Relaxed structures from a DFT study of interstitial Ni inside the layer in free-standing monolayer InSe

They can include metastable forms and reference structures, such as a clean host or a free molecule. Learned potentials proposed many of the starting structures, and made any amorphous part.

A slab (In72NiSe72, charge +2), relaxed in r2SCAN+rVV10:
145
Lattice="24.0428 0 0 -12.0214 20.8217 0 0 0 21" pbc="T T F"
Se 4.03 2.325 7.81
Se 8.024 2.314 7.826
Se 12.018 2.314 7.826
Se 16.011 2.325 7.817
Se -2.003 5.801 7.815
Se 2.011 5.804 7.819
Se 6.017 5.789 7.826
Se 10.021 5.784 7.823
Se 14.024 5.79 7.826
Se 18.028 5.804 7.82
Se 8.014 9.25 7.826
Se 12.026 9.249 7.826
Se -4.004 9.258 7.826
Se 0.001 9.258 7.825
Se 4.006 9.258 7.823
Se 16.034 9.257 7.825
Se -6.005 12.724 7.827
Se -2.002 12.725 7.822
Se 2.002 12.724 7.826
Se 5.998 12.711 7.823
Se 10.02 12.704 7.819
Se 14.041 12.711 7.824
Se -7.999 16.187 7.819
Se -4.003 16.193 7.827
Se 0 16.193 7.827
Se 3.995 16.186 7.817
Se -5.988 19.66 7.822
Se -2 19.661 7.824
Se 1.986 19.659 7.82
Se 0.02 2.355 7.873
Se 20.02 2.355 7.87
Se 7.989 16.159 7.87
Se 12.049 16.159 7.865
Se -9.97 19.658 7.872
Se 5.967 19.658 7.872
Se 10.019 19.662 8.109
In 4.095 0.04 9.11
In 8.036 0.006 9.107
In 12.006 0.007 9.107
In 15.945 0.036 9.112
In 0.134 0.074 9.079
In 19.904 0.076 9.079
In -2.003 3.534 9.115
In 2.083 3.525 9.109
In 6.04 3.485 9.105
In 10.021 3.478 9.106
In 14 3.487 9.107
In 17.96 3.526 9.112
In 8.024 6.938 9.106
In 12.018 6.938 9.107
In -4.012 6.959 9.105
In 0.008 6.959 9.105
In 4.024 6.954 9.104
In 16.016 6.954 9.107
In -6.007 10.412 9.106
In -2.001 10.418 9.104
In 2.004 10.412 9.105
In 6.01 10.392 9.106
In 10.02 10.38 9.107
In 14.03 10.392 9.107
In 8.005 13.792 9.113
In 12.034 13.794 9.113
In -8 13.867 9.107
In -3.999 13.878 9.105
In -0.004 13.878 9.105
In 3.996 13.867 9.107
In 10.02 17.196 9.083
In -9.965 17.318 9.117
In -5.99 17.348 9.107
In 1.987 17.349 9.107
In 5.959 17.318 9.117
In -2.002 17.35 9.106
Ni 10.019 19.67 10.503
In 4.096 0.04 11.892
In 8.036 0.007 11.894
In 12.005 0.007 11.895
In 15.944 0.037 11.892
In 0.134 0.076 11.927
In 19.904 0.075 11.927
In -2.003 3.535 11.886
In 2.084 3.526 11.89
In 6.04 3.486 11.894
In 10.021 3.478 11.893
In 14 3.487 11.896
In 17.961 3.526 11.892
In 8.023 6.937 11.893
In 12.017 6.938 11.894
In -4.012 6.96 11.893
In 0.008 6.959 11.892
In 4.024 6.955 11.892
In 16.016 6.953 11.895
In -6.007 10.412 11.892
In -2.001 10.419 11.89
In 2.004 10.411 11.891
In 6.009 10.392 11.894
In 10.02 10.379 11.896
In 14.031 10.391 11.895
In 8.005 13.792 11.894
In 12.034 13.792 11.894
In -7.999 13.867 11.894
In -3.999 13.878 11.891
In -0.004 13.878 11.891
In 3.995 13.866 11.894
In 10.021 17.196 11.928
In -9.965 17.319 11.889
In -5.99 17.348 11.894
In -2.002 17.35 11.892
In 1.986 17.349 11.894
In 5.958 17.317 11.89
Se 10.02 19.665 12.898
Se 0.021 2.358 13.129
Se 20.02 2.356 13.134
Se 7.988 16.159 13.138
Se 12.051 16.158 13.141
Se -9.968 19.66 13.132
Se 5.965 19.658 13.134
Se 4.031 2.326 13.19
Se 8.024 2.315 13.174
Se 12.017 2.314 13.176
Se 16.01 2.326 13.187
Se -2.002 5.804 13.184
Se 2.011 5.806 13.178
Se 6.016 5.79 13.172
Se 10.02 5.784 13.177
Se 14.024 5.791 13.176
Se 18.03 5.806 13.181
Se 8.013 9.248 13.175
Se 12.027 9.248 13.176
Se -4.003 9.26 13.171
Se 0 9.259 13.171
Se 4.004 9.257 13.175
Se 16.036 9.257 13.176
Se -6.003 12.724 13.172
Se -2.002 12.725 13.174
Se 1.999 12.722 13.172
Se 5.996 12.71 13.181
Se 10.02 12.701 13.187
Se 14.043 12.709 13.179
Se -7.997 16.186 13.184
Se -4.002 16.191 13.172
Se -0.002 16.191 13.172
Se 3.991 16.184 13.186
Se -5.987 19.659 13.179
Se -2.001 19.659 13.176
Se 1.984 19.659 13.182

A slab (In72NiSe72, charge +2, net moment 2 μB), relaxed in r2SCAN+rVV10:
145
Lattice="24.0428 0 0 -12.0214 20.8217 0 0 0 21" pbc="T T F"
Se 0.009 2.336 7.827
Se 4.007 2.313 7.825
Se 8.011 2.305 7.842
Se 12.03 2.305 7.841
Se 16.032 2.314 7.826
Se 20.03 2.335 7.828
Se -2.002 5.781 7.827
Se 2.007 5.79 7.813
Se 6.002 5.785 7.844
Se 14.038 5.784 7.842
Se 18.031 5.789 7.815
Se -4.012 9.246 7.845
Se 0.009 9.247 7.843
Se 4.01 9.254 7.814
Se 8.011 9.264 7.845
Se 12.029 9.264 7.843
Se 16.028 9.253 7.815
Se -6.02 12.723 7.846
Se 2.016 12.723 7.842
Se 6.009 12.721 7.815
Se 10.02 12.727 7.826
Se 14.029 12.72 7.815
Se -8.017 16.197 7.828
Se -4.009 16.205 7.845
Se 0.006 16.205 7.844
Se 4.013 16.197 7.829
Se 8.001 16.178 7.827
Se 12.038 16.178 7.827
Se -9.994 19.661 7.828
Se -6.003 19.665 7.813
Se -2.001 19.668 7.814
Se 2 19.665 7.814
Se 5.99 19.661 7.829
Se 10.021 5.784 7.884
Se -2.001 12.724 7.884
Se 10.02 19.664 8.009
In 4.042 0.008 9.105
In 15.997 0.008 9.107
In 0.106 0.062 9.095
In 19.933 0.061 9.094
In 10.021 3.446 9.105
In -2.002 3.482 9.11
In 2.028 3.496 9.105
In 6.008 3.467 9.105
In 14.031 3.469 9.107
In 18.011 3.496 9.106
In 0.007 6.928 9.106
In 20.032 6.926 9.107
In 3.995 6.954 9.106
In 7.997 6.953 9.104
In 12.045 6.953 9.105
In 16.042 6.952 9.108
In -2.001 10.387 9.105
In 2.019 10.404 9.107
In 5.995 10.417 9.107
In 10.021 10.417 9.107
In 14.043 10.416 9.108
In 18.019 10.402 9.107
In -4.025 13.893 9.104
In 0.024 13.893 9.105
In 4.023 13.884 9.107
In 8.006 13.85 9.107
In 12.034 13.85 9.107
In 16.014 13.884 9.107
In 10.019 17.23 9.094
In -10.008 17.347 9.11
In 6.005 17.346 9.111
In -6.019 17.364 9.106
In -2.001 17.369 9.106
In 2.016 17.364 9.107
In -4.001 20.806 9.105
In -0.002 20.807 9.106
Ni 10.015 19.664 10.499
In 4.042 0.008 11.892
In 15.997 0.008 11.894
In 0.107 0.062 11.903
In 19.933 0.06 11.905
In 10.021 3.446 11.895
In -2.001 3.482 11.889
In 2.028 3.496 11.893
In 6.008 3.467 11.893
In 14.031 3.468 11.894
In 18.011 3.496 11.894
In 0.007 6.928 11.893
In 20.033 6.926 11.894
In 3.996 6.954 11.893
In 7.997 6.952 11.896
In 12.045 6.953 11.896
In 16.042 6.952 11.895
In -2.001 10.387 11.896
In 2.019 10.404 11.894
In 5.995 10.417 11.894
In 10.021 10.418 11.895
In 14.043 10.416 11.894
In 18.019 10.402 11.895
In -4.025 13.893 11.896
In 0.024 13.893 11.896
In 4.023 13.884 11.894
In 8.005 13.85 11.894
In 12.034 13.851 11.894
In 16.015 13.885 11.893
In 10.019 17.23 11.905
In -10.008 17.347 11.889
In 6.005 17.346 11.89
In -6.019 17.364 11.892
In -2.001 17.369 11.893
In 2.016 17.364 11.893
In -4.001 20.806 11.892
In -0.002 20.807 11.893
Se 10.021 19.665 12.99
Se 10.02 5.783 13.116
Se -2.001 12.725 13.116
Se 0.009 2.335 13.171
Se 4.008 2.313 13.173
Se 8.011 2.305 13.157
Se 12.029 2.305 13.159
Se 16.032 2.313 13.175
Se 20.031 2.335 13.17
Se -2.001 5.78 13.172
Se 2.008 5.789 13.185
Se 6.002 5.784 13.155
Se 14.037 5.784 13.16
Se 18.032 5.789 13.186
Se -4.012 9.246 13.156
Se 0.009 9.246 13.157
Se 4.01 9.254 13.186
Se 8.011 9.264 13.155
Se 12.028 9.264 13.159
Se 16.028 9.253 13.187
Se -6.02 12.723 13.155
Se 2.016 12.723 13.158
Se 6.009 12.721 13.186
Se 10.02 12.728 13.175
Se 14.029 12.721 13.186
Se -8.017 16.198 13.171
Se -4.009 16.206 13.154
Se 0.006 16.205 13.156
Se 4.013 16.197 13.172
Se 8.002 16.178 13.173
Se 12.038 16.179 13.172
Se -9.994 19.661 13.17
Se -6.003 19.665 13.185
Se -2.002 19.668 13.185
Se 2 19.665 13.186
Se 5.991 19.661 13.171

A slab (In72NiSe72), relaxed in r2SCAN+rVV10:
145
Lattice="24.0428 0 0 -12.0214 20.8217 0 0 0 21" pbc="T T F"
Se 10.017 19.665 7.418
Se 4.021 2.321 7.631
Se 16.016 2.322 7.629
Se -2.003 5.784 7.632
Se 6.01 12.723 7.65
Se 10.019 12.709 7.63
Se 14.027 12.723 7.65
Se -8.014 16.195 7.633
Se 4.007 16.194 7.632
Se 2.002 19.665 7.65
Se 0.014 2.319 7.687
Se 8.017 2.313 7.658
Se 12.02 2.313 7.657
Se 20.023 2.319 7.687
Se 2.005 5.785 7.651
Se 6.012 5.786 7.658
Se 10.018 5.784 7.657
Se 14.025 5.786 7.657
Se 18.032 5.786 7.65
Se -4.007 9.253 7.652
Se 0.001 9.252 7.653
Se 4.009 9.253 7.654
Se 8.013 9.253 7.658
Se 12.024 9.253 7.657
Se 16.028 9.254 7.653
Se -6.011 12.725 7.653
Se -2.003 12.724 7.65
Se 2.006 12.725 7.653
Se -4.008 16.196 7.653
Se 0.001 16.196 7.653
Se 8.018 16.181 7.687
Se 12.02 16.18 7.686
Se -10.008 19.675 7.687
Se -6.009 19.665 7.651
Se -2.003 19.666 7.654
Se 6 19.674 7.687
In 4.032 0.025 8.934
In 8.016 -0.002 8.932
In 12.021 -0.002 8.932
In 16.003 0.026 8.933
In -2.003 3.49 8.942
In 2.039 3.479 8.934
In 6.014 3.472 8.931
In 10.019 3.471 8.934
In 14.023 3.472 8.93
In 17.997 3.479 8.933
In -4.001 6.937 8.924
In -0.005 6.936 8.925
In 4.006 6.942 8.932
In 8.015 6.94 8.934
In 12.022 6.94 8.933
In 16.03 6.942 8.931
In -6.01 10.411 8.927
In -2.003 10.411 8.927
In 2.004 10.411 8.928
In 6.009 10.411 8.932
In 10.019 10.408 8.93
In 14.028 10.411 8.931
In 8.025 13.846 8.933
In 12.012 13.847 8.933
In -8.015 13.888 8.924
In -4.006 13.881 8.927
In 0.001 13.881 8.927
In 4.009 13.888 8.924
In -10.002 17.343 8.941
In -6.017 17.349 8.925
In 2.01 17.349 8.924
In 5.995 17.342 8.942
In -2.003 17.351 8.928
In 10.019 17.405 8.852
In 8.059 20.795 8.853
In 11.974 20.796 8.853
Ni 10.016 19.665 10.011
In 3.984 0.015 11.711
In 16.053 0.016 11.71
In 2.006 3.441 11.711
In 18.031 3.442 11.71
In -2.003 3.475 11.712
In 6.006 3.467 11.718
In 10.019 3.469 11.718
In 14.032 3.467 11.717
In -4 6.931 11.711
In -0.006 6.931 11.712
In 4 6.934 11.718
In 8.014 6.941 11.718
In 12.023 6.941 11.718
In 16.037 6.934 11.717
In -6.011 10.411 11.711
In -2.003 10.41 11.712
In 2.005 10.41 11.712
In 6.013 10.421 11.718
In 10.019 10.418 11.717
In 14.024 10.421 11.717
In -8.018 13.892 11.711
In -4.007 13.882 11.712
In 0.002 13.882 11.712
In 4.013 13.892 11.711
In 8.041 13.894 11.71
In 11.997 13.894 11.71
In -10.014 17.349 11.713
In 6.007 17.35 11.712
In -6.022 17.351 11.712
In -2.003 17.352 11.712
In 2.016 17.351 11.711
In -4.016 20.818 11.718
In 0.011 20.818 11.718
In 10.02 17.674 11.799
In 8.293 20.662 11.798
In 11.742 20.659 11.8
Se -0.012 2.248 12.915
Se 20.049 2.25 12.915
Se 8.065 16.238 12.914
Se 11.973 16.237 12.916
Se -10.079 19.686 12.916
Se 6.073 19.687 12.915
Se 4.009 2.314 13.007
Se 8.013 2.312 12.99
Se 12.025 2.312 12.989
Se 16.028 2.314 13.006
Se -2.003 5.78 13.001
Se 1.994 5.763 12.982
Se 6.009 5.783 12.99
Se 10.019 5.784 12.993
Se 14.028 5.783 12.989
Se 18.043 5.764 12.981
Se -4.007 9.249 12.983
Se 0.002 9.249 12.983
Se 4.008 9.254 12.988
Se 8.015 9.257 12.989
Se 12.022 9.257 12.989
Se 16.029 9.254 12.987
Se -6.015 12.726 12.983
Se -2.003 12.724 12.987
Se 2.009 12.726 12.983
Se 6.024 12.744 12.982
Se 10.019 12.723 13.006
Se 14.014 12.743 12.982
Se -8.017 16.196 13.001
Se -4.01 16.198 12.983
Se 0.005 16.198 12.983
Se 4.011 16.196 13
Se -6.033 19.666 12.983
Se -2.002 19.665 12.987
Se 2.027 19.666 12.982
Se 10.016 19.665 13.582

A slab (In72NiSe72), relaxed in r2SCAN+rVV10:
145
Lattice="24.0428 0 0 -12.0214 20.8217 0 0 0 21" pbc="T T F"
Se -0.007 2.333 7.791
Se 3.998 2.308 7.85
Se 8.015 2.315 7.829
Se 12.024 2.314 7.829
Se 16.039 2.309 7.85
Se 20.044 2.334 7.791
Se -2.002 5.781 7.847
Se 2.007 5.79 7.826
Se 6.012 5.783 7.83
Se 10.019 5.785 7.832
Se 14.027 5.784 7.83
Se 18.031 5.791 7.827
Se -4.005 9.256 7.83
Se 0.001 9.256 7.83
Se 4.008 9.255 7.833
Se 8.016 9.256 7.83
Se 12.022 9.256 7.83
Se 16.03 9.255 7.833
Se -6.007 12.725 7.829
Se -2.002 12.725 7.832
Se 2.004 12.725 7.83
Se 6.009 12.72 7.826
Se 14.031 12.72 7.827
Se -8.016 16.197 7.848
Se -4.005 16.194 7.829
Se 0.001 16.194 7.829
Se 4.012 16.197 7.846
Se 7.996 16.192 7.792
Se 12.044 16.191 7.789
Se -10.004 19.649 7.789
Se -6.003 19.665 7.826
Se -2.002 19.665 7.832
Se 1.999 19.664 7.825
Se 5.999 19.65 7.791
Se 10.02 12.736 7.851
Se 10.017 19.666 8.077
In 8.016 0.002 9.106
In 12.023 0.001 9.106
In 0.135 0.076 9.131
In 19.907 0.077 9.13
In 1.987 3.477 9.105
In 6.012 3.471 9.107
In 10.019 3.47 9.105
In 14.026 3.471 9.107
In 18.051 3.478 9.106
In 22.04 3.455 9.107
In -4.01 6.944 9.108
In 0.006 6.945 9.108
In 4.009 6.941 9.107
In 8.015 6.942 9.106
In 12.024 6.942 9.106
In 16.029 6.941 9.107
In -6.008 10.412 9.107
In -2.002 10.411 9.107
In 2.004 10.412 9.107
In 6.013 10.411 9.107
In 10.019 10.411 9.108
In 14.026 10.411 9.107
In -8.012 13.876 9.108
In -4.006 13.882 9.107
In 0.002 13.882 9.107
In 4.009 13.876 9.108
In 8.001 13.893 9.106
In 12.038 13.894 9.106
In 10.022 17.2 9.131
In -6.003 17.355 9.107
In -2.002 17.35 9.106
In 2 17.354 9.107
In 6.026 17.361 9.106
In 14.011 17.36 9.107
In -8.016 20.803 9.104
In 4.011 20.804 9.104
Ni 10.039 19.66 10.496
In 8.016 0.002 11.89
In 12.022 0.001 11.89
In 0.135 0.076 11.867
In 19.905 0.076 11.866
In 1.987 3.477 11.894
In 6.012 3.471 11.89
In 10.019 3.47 11.891
In 14.026 3.471 11.89
In 18.051 3.478 11.895
In 22.04 3.455 11.894
In -4.01 6.944 11.892
In 0.006 6.944 11.892
In 4.009 6.941 11.891
In 8.015 6.942 11.892
In 12.024 6.942 11.892
In 16.029 6.941 11.892
In -6.008 10.412 11.892
In -2.002 10.411 11.892
In 2.004 10.412 11.892
In 6.013 10.411 11.892
In 10.019 10.411 11.892
In 14.026 10.411 11.892
In -8.012 13.875 11.891
In -4.006 13.882 11.892
In 0.002 13.882 11.891
In 4.008 13.876 11.891
In 8.001 13.894 11.895
In 12.038 13.894 11.895
In 10.021 17.198 11.867
In -6.003 17.355 11.891
In -2.002 17.35 11.891
In 2 17.355 11.891
In 6.025 17.36 11.892
In 14.011 17.36 11.893
In -8.016 20.803 11.894
In 4.011 20.804 11.893
Se 10.016 19.665 12.918
Se 4 2.308 13.148
Se 16.038 2.309 13.148
Se 10.02 12.735 13.148
Se -0.006 2.333 13.208
Se 8.015 2.314 13.167
Se 12.023 2.314 13.167
Se 20.043 2.334 13.209
Se -2.002 5.781 13.153
Se 2.008 5.79 13.172
Se 6.012 5.783 13.168
Se 10.019 5.784 13.165
Se 14.026 5.783 13.168
Se 18.031 5.791 13.173
Se -4.005 9.256 13.169
Se 0.001 9.256 13.169
Se 4.009 9.254 13.165
Se 8.016 9.255 13.168
Se 12.022 9.255 13.169
Se 16.03 9.255 13.166
Se -6.007 12.725 13.169
Se -2.002 12.725 13.166
Se 2.004 12.725 13.169
Se 6.008 12.719 13.173
Se 14.03 12.719 13.173
Se -8.016 16.197 13.151
Se -4.004 16.194 13.169
Se 0.001 16.194 13.168
Se 4.011 16.197 13.152
Se 7.995 16.192 13.208
Se 12.044 16.191 13.211
Se -10.003 19.65 13.21
Se -6.002 19.665 13.172
Se -2.002 19.666 13.164
Se 1.998 19.665 13.171
Se 5.998 19.651 13.207

A slab (In72NiSe72, charge +1, net moment 1 μB), relaxed in r2SCAN+rVV10:
145
Lattice="24.0428 0 0 -12.0214 20.8217 0 0 0 21" pbc="T T F"
Se 0.009 2.336 7.835
Se 4.015 2.318 7.828
Se 8.018 2.314 7.828
Se 12.02 2.314 7.828
Se 16.023 2.318 7.829
Se 20.029 2.338 7.833
Se -2.002 5.786 7.831
Se 2.008 5.795 7.826
Se 6.013 5.787 7.828
Se 10.019 5.784 7.827
Se 14.025 5.787 7.827
Se 18.031 5.795 7.825
Se -4.005 9.256 7.828
Se 0.001 9.256 7.828
Se 4.007 9.256 7.826
Se 8.014 9.253 7.828
Se 12.024 9.253 7.827
Se 16.032 9.256 7.825
Se -6.007 12.725 7.827
Se -2.002 12.725 7.827
Se 2.004 12.725 7.829
Se 6.005 12.717 7.827
Se 10.019 12.718 7.831
Se 14.034 12.717 7.826
Se -8.011 16.195 7.831
Se -4.005 16.194 7.828
Se 0.001 16.194 7.829
Se 4.007 16.194 7.83
Se 8 16.177 7.837
Se 12.038 16.177 7.83
Se -9.993 19.661 7.835
Se -5.998 19.663 7.825
Se -2.002 19.663 7.826
Se 1.994 19.662 7.825
Se 5.988 19.661 7.834
Se 10.016 19.665 8.014
In 4.049 0.013 9.107
In 8.026 0.004 9.106
In 12.013 0.004 9.106
In 15.99 0.012 9.108
In 0.107 0.061 9.098
In 19.929 0.064 9.099
In -2.003 3.49 9.113
In 2.036 3.499 9.108
In 6.025 3.478 9.106
In 10.019 3.474 9.106
In 14.013 3.479 9.106
In 18.003 3.5 9.108
In 4.016 6.948 9.106
In 8.019 6.94 9.106
In 12.02 6.94 9.105
In 16.022 6.949 9.105
In -4.009 6.95 9.107
In 0.005 6.95 9.107
In -6.009 10.412 9.105
In -2.002 10.415 9.105
In 2.005 10.412 9.106
In 6.01 10.401 9.107
In 10.019 10.396 9.107
In 14.028 10.401 9.105
In 8.006 13.842 9.11
In 12.032 13.843 9.108
In -8.007 13.874 9.105
In -4.003 13.88 9.105
In -0.001 13.88 9.106
In 4.003 13.874 9.108
In 10.022 17.228 9.099
In -10.001 17.341 9.112
In 5.994 17.342 9.113
In -6 17.351 9.106
In -2.002 17.352 9.106
In 1.996 17.35 9.107
Ni 10.032 19.666 10.503
In 4.05 0.013 11.893
In 8.026 0.004 11.892
In 12.012 0.004 11.893
In 15.989 0.013 11.893
In 0.108 0.06 11.907
In 19.929 0.063 11.906
In -2.003 3.49 11.891
In 2.036 3.499 11.893
In 6.026 3.479 11.892
In 10.019 3.474 11.892
In 14.012 3.479 11.892
In 18.003 3.5 11.894
In 4.017 6.948 11.893
In 8.019 6.939 11.892
In 12.02 6.94 11.892
In 16.022 6.949 11.892
In -4.009 6.95 11.893
In 0.005 6.95 11.893
In -6.009 10.412 11.891
In -2.002 10.415 11.891
In 2.004 10.411 11.892
In 6.01 10.401 11.894
In 10.02 10.395 11.894
In 14.029 10.401 11.892
In 8.006 13.841 11.895
In 12.033 13.842 11.894
In -8.006 13.874 11.891
In -4.003 13.88 11.891
In -0.002 13.88 11.891
In 4.002 13.874 11.894
In 10.021 17.229 11.907
In -10.001 17.34 11.889
In 5.993 17.342 11.891
In -5.999 17.35 11.892
In -2.003 17.351 11.892
In 1.995 17.35 11.893
Se 10.016 19.666 12.99
Se 0.01 2.338 13.167
Se 4.017 2.319 13.172
Se 8.019 2.314 13.17
Se 12.02 2.314 13.171
Se 16.021 2.319 13.171
Se 20.028 2.339 13.17
Se -2.002 5.788 13.169
Se 2.008 5.796 13.174
Se 6.014 5.787 13.17
Se 10.02 5.784 13.17
Se 14.025 5.787 13.17
Se 18.03 5.797 13.175
Se -4.005 9.257 13.169
Se 0 9.257 13.17
Se 4.006 9.255 13.173
Se 8.014 9.251 13.172
Se 12.025 9.252 13.171
Se 16.033 9.256 13.172
Se -6.006 12.724 13.169
Se -2.003 12.725 13.17
Se 2.002 12.724 13.17
Se 6.003 12.716 13.175
Se 10.02 12.715 13.171
Se 14.036 12.716 13.173
Se -8.01 16.193 13.167
Se -4.005 16.193 13.17
Se -0.001 16.193 13.17
Se 4.004 16.193 13.171
Se 7.999 16.176 13.168
Se 12.04 16.175 13.172
Se -9.99 19.66 13.166
Se -5.997 19.662 13.174
Se -2.002 19.663 13.173
Se 1.992 19.663 13.175
Se 5.986 19.661 13.169

A slab (In72NiSe72), relaxed in HSE06:
145
Lattice="24.2335 0 0 -12.1167 20.9868 0 0 0 21" pbc="T T F"
Se 10.094 19.822 7.45
Se 0.012 2.333 7.73
Se 4.051 2.339 7.68
Se 8.08 2.332 7.703
Se 12.115 2.332 7.704
Se 16.144 2.339 7.681
Se 20.183 2.334 7.73
Se -2.019 5.828 7.68
Se 2.021 5.829 7.696
Se 6.06 5.832 7.704
Se 10.098 5.83 7.705
Se 14.135 5.832 7.705
Se 18.174 5.83 7.696
Se -4.039 9.326 7.696
Se 0.001 9.325 7.696
Se 4.041 9.327 7.7
Se 8.077 9.326 7.705
Se 12.118 9.326 7.705
Se 16.154 9.327 7.7
Se -6.06 12.826 7.696
Se -2.019 12.825 7.693
Se 2.022 12.826 7.696
Se 6.059 12.825 7.697
Se 10.098 12.811 7.681
Se 14.136 12.825 7.698
Se -8.079 16.324 7.68
Se -4.04 16.325 7.696
Se 0.002 16.325 7.696
Se 4.041 16.324 7.681
Se 8.083 16.313 7.731
Se 12.112 16.312 7.73
Se -10.092 19.83 7.73
Se -6.058 19.822 7.695
Se -2.019 19.823 7.699
Se 2.019 19.822 7.696
Se 6.051 19.831 7.729
In -4.034 6.992 8.948
In -0.004 6.992 8.947
In -6.058 10.494 8.95
In -2.019 10.493 8.948
In 2.02 10.494 8.95
In -8.078 13.998 8.948
In -4.039 13.991 8.947
In 0.001 13.991 8.948
In 4.04 13.998 8.948
In -6.064 17.487 8.947
In -2.019 17.489 8.949
In 2.026 17.487 8.947
In 10.098 17.551 8.868
In 8.129 20.957 8.87
In 12.061 20.956 8.869
In 4.059 0.022 8.957
In 8.078 -0.002 8.955
In 12.117 -0.002 8.956
In 16.135 0.023 8.958
In -2.02 3.512 8.966
In 2.051 3.504 8.958
In 6.061 3.499 8.955
In 10.097 3.498 8.959
In 14.133 3.5 8.956
In 18.145 3.505 8.958
In 4.038 6.996 8.956
In 8.078 6.995 8.959
In 12.116 6.996 8.96
In 16.158 6.997 8.956
In 6.057 10.494 8.957
In 10.098 10.49 8.956
In 14.138 10.494 8.957
In 8.088 13.962 8.959
In 12.108 13.962 8.96
In -10.085 17.482 8.966
In 6.046 17.483 8.966
Ni 10.096 19.82 10.032
In 4.015 0.012 11.748
In 16.179 0.013 11.75
In 2.019 3.471 11.749
In 18.176 3.471 11.75
In -4.033 6.987 11.748
In -0.006 6.987 11.748
In -6.059 10.493 11.748
In -2.019 10.492 11.746
In 2.02 10.493 11.748
In -8.083 14.001 11.748
In -4.04 13.992 11.746
In 0.002 13.992 11.746
In 4.044 14 11.749
In -6.069 17.489 11.747
In -2.019 17.49 11.747
In 2.03 17.489 11.748
In -2.019 3.497 11.751
In 6.053 3.494 11.755
In 10.098 3.497 11.757
In 14.142 3.495 11.756
In 4.032 6.989 11.755
In 8.077 6.996 11.758
In 12.118 6.996 11.758
In 16.163 6.99 11.756
In 6.061 10.503 11.756
In 10.098 10.5 11.757
In 14.135 10.503 11.757
In 8.101 14.005 11.751
In 12.095 14.006 11.751
In -10.098 17.489 11.751
In 6.06 17.489 11.751
In 10.098 17.787 11.82
In 8.335 20.839 11.82
In 11.856 20.836 11.82
In -4.048 20.984 11.755
In 0.009 20.984 11.755
Se -0.012 2.268 12.935
Se 20.207 2.27 12.938
Se 8.127 16.365 12.938
Se 12.069 16.365 12.939
Se -10.159 19.842 12.936
Se 6.119 19.841 12.937
Se 4.039 2.331 13.019
Se 8.075 2.33 13.006
Se 12.12 2.33 13.007
Se 16.157 2.332 13.02
Se -2.019 5.825 13.012
Se 2.009 5.811 12.998
Se 6.055 5.828 13.006
Se 10.098 5.829 13.011
Se 14.14 5.828 13.008
Se 18.186 5.812 12.998
Se -4.039 9.323 12.997
Se 0.001 9.323 12.997
Se 4.039 9.327 13.002
Se 8.078 9.33 13.007
Se 12.117 9.331 13.008
Se 16.157 9.328 13.003
Se -6.062 12.827 12.997
Se -2.019 12.825 12.998
Se 2.024 12.827 12.997
Se 6.069 12.843 13
Se 10.098 12.826 13.021
Se 14.126 12.843 13
Se -8.082 16.326 13.012
Se -4.043 16.326 12.996
Se 0.004 16.326 12.997
Se 4.043 16.325 13.012
Se -6.08 19.821 12.997
Se -2.02 19.821 13.002
Se 2.04 19.821 12.999
Se 10.094 19.821 13.55
